Relaxed structures: Hg0.125Zn0.8125Mg0.0625Te/In0.1875Al0.6875Ga0.125Sb on GaSb(110)

Each layer is strained to the substrate's lattice, and an alloy is one quasirandom cell.

Bulk In0.1875Al0.6875Ga0.125Sb, strained in its (110) plane (11 Al, 2 Ga, 3 In and 16 Sb atoms), relaxed in r2SCAN+rVV10:
32
Lattice="8.6394 0 0 0 12.218 0 0 0 8.9127" pbc="T T T"
Sb 2.149 4.649 1.033
Sb 2.243 10.679 1.026
Al 4.356 0.014 1.091
In 8.607 0.022 1.086
Sb 6.484 4.551 1.105
Al 4.348 6.125 1.087
Ga 8.604 6.126 1.088
Sb 6.4 10.573 1.123
Sb 4.402 1.439 3.341
Sb 4.399 7.534 3.348
Sb 8.557 7.552 3.331
Sb 8.56 1.511 3.429
In 2.178 3.101 3.353
Al 6.465 3.089 3.352
Ga 6.467 9.141 3.357
In 2.168 9.171 3.356
Al 4.352 0.011 5.595
Al 8.608 0.003 5.596
Sb 6.468 4.565 5.577
Al 4.35 6.13 5.594
Al 8.605 6.13 5.594
Sb 6.479 10.639 5.572
Sb 2.167 4.666 5.654
Sb 2.16 10.746 5.659
Sb 8.632 1.604 7.708
Sb 4.337 1.531 7.801
Al 2.178 3.093 7.787
Al 6.469 3.095 7.787
Sb 4.332 7.62 7.789
Sb 8.626 7.634 7.807
Al 2.17 9.151 7.786
Al 6.47 9.158 7.792

A superlattice of the two layers (22 Al, 4 Ga, 4 Hg, 6 In, 2 Mg, 32 Sb, 32 Te and 26 Zn atoms), relaxed in r2SCAN:
128
Lattice="8.6394 0 0 0 12.218 0 0 0 35.384" pbc="T T T"
Hg 0.013 0.119 0.92
Zn 4.314 0.005 1.035
Zn 0.013 6.125 1.01
Zn 4.314 6.12 1.023
Te 2.162 4.543 1.131
Te 6.483 4.559 1.102
Te 2.236 10.585 1.142
Te 6.407 10.597 1.106
Te 4.307 1.45 3.272
Zn 2.168 2.986 3.296
Zn 6.454 2.983 3.258
Te 0.008 7.549 3.26
Te 4.315 7.539 3.27
Zn 2.166 9.045 3.287
Zn 6.475 9.048 3.252
Te 0 1.53 3.365
Te 6.471 4.613 5.319
Te 6.481 10.663 5.345
Zn 0.037 6.042 5.437
Zn 4.29 6.051 5.438
Te 2.162 10.561 5.447
Zn 0.033 12.123 5.42
Zn 4.289 12.135 5.43
Te 2.178 4.5 5.452
Te 0.101 1.437 7.544
Zn 2.191 3.006 7.635
Hg 6.447 3.024 7.621
Zn 2.172 9.04 7.628
Mg 6.475 9.085 7.605
Te 4.219 1.336 7.661
Te 0.06 7.474 7.659
Te 4.268 7.459 7.654
Te 2.161 4.474 9.847
Te 2.257 10.478 9.844
Zn 0.031 6.037 9.887
Zn 4.289 6.038 9.889
Te 6.374 10.562 9.913
Zn 4.287 12.139 9.896
Hg 0.029 12.156 9.895
Te 6.477 4.575 9.954
Zn 2.167 3.009 12.039
Zn 2.167 9.063 12.049
Te 4.293 1.453 12.054
Zn 6.434 3 12.069
Te 4.307 7.542 12.071
Te 0.011 7.562 12.058
Zn 6.47 9.06 12.061
Te 8.632 1.554 12.162
Te 2.169 4.481 14.218
Te 6.473 4.582 14.159
Zn 0.032 6.017 14.216
Zn 4.29 6.006 14.208
Te 2.157 10.571 14.207
Te 6.483 10.669 14.152
Zn 0.033 12.131 14.214
Zn 4.287 12.128 14.214
Te 0.068 1.467 16.336
Te 4.25 1.408 16.424
Te 0.069 7.5 16.437
Te 4.261 7.504 16.405
Zn 2.16 9.129 16.449
Mg 6.489 9.111 16.419
Zn 2.158 3.055 16.463
Hg 6.472 3.172 16.605
Sb 2.248 10.664 18.539
Sb 2.165 4.624 18.56
Al 4.33 0.014 18.706
Al 4.293 6.171 18.72
Sb 6.373 10.601 18.715
In 8.614 12.199 18.744
Sb 6.474 4.693 18.827
Ga 0.031 6.128 18.78
Sb 4.389 1.51 20.912
In 2.184 3.192 20.945
Sb 4.386 7.632 20.943
Sb 8.571 7.664 20.941
In 2.175 9.293 20.946
Sb 8.568 1.597 21.002
Al 6.455 3.152 20.996
Ga 6.46 9.241 20.962
Al 4.355 0.094 23.176
Al 8.606 0.091 23.174
Sb 6.467 4.646 23.2
Al 4.348 6.209 23.176
Al 8.607 6.209 23.182
Sb 6.481 10.722 23.182
Sb 2.168 4.746 23.25
Sb 2.161 10.841 23.263
Sb 8.631 1.692 25.285
Sb 4.341 1.613 25.382
Al 2.181 3.17 25.382
Al 6.469 3.178 25.402
Sb 4.333 7.7 25.369
Sb 8.629 7.715 25.392
Al 2.172 9.231 25.38
Al 6.471 9.236 25.392
Sb 2.154 4.72 27.545
Sb 2.246 10.752 27.539
Al 4.355 0.092 27.58
In 8.614 0.1 27.564
Sb 6.485 4.637 27.621
Al 4.346 6.205 27.578
Ga 8.613 6.203 27.582
Sb 6.402 10.657 27.626
Sb 4.406 1.515 29.828
Sb 4.398 7.619 29.831
Sb 8.561 7.629 29.82
Sb 8.562 1.587 29.905
In 2.182 3.177 29.874
Al 6.466 3.164 29.858
Ga 6.469 9.217 29.854
In 2.167 9.255 29.883
Al 4.358 0.096 32.082
Al 8.605 0.07 32.06
Sb 6.462 4.651 32.073
Al 4.354 6.232 32.08
Al 8.605 6.216 32.083
Sb 6.474 10.709 32.07
Sb 2.176 4.762 32.168
Sb 2.167 10.832 32.192
Sb 8.635 1.705 34.132
Al 6.434 3.133 34.245
Sb 4.33 1.548 34.313
Al 2.209 3.13 34.252
Sb 4.327 7.653 34.303
Sb 8.636 7.676 34.303
Al 2.175 9.18 34.276
Al 6.468 9.179 34.255
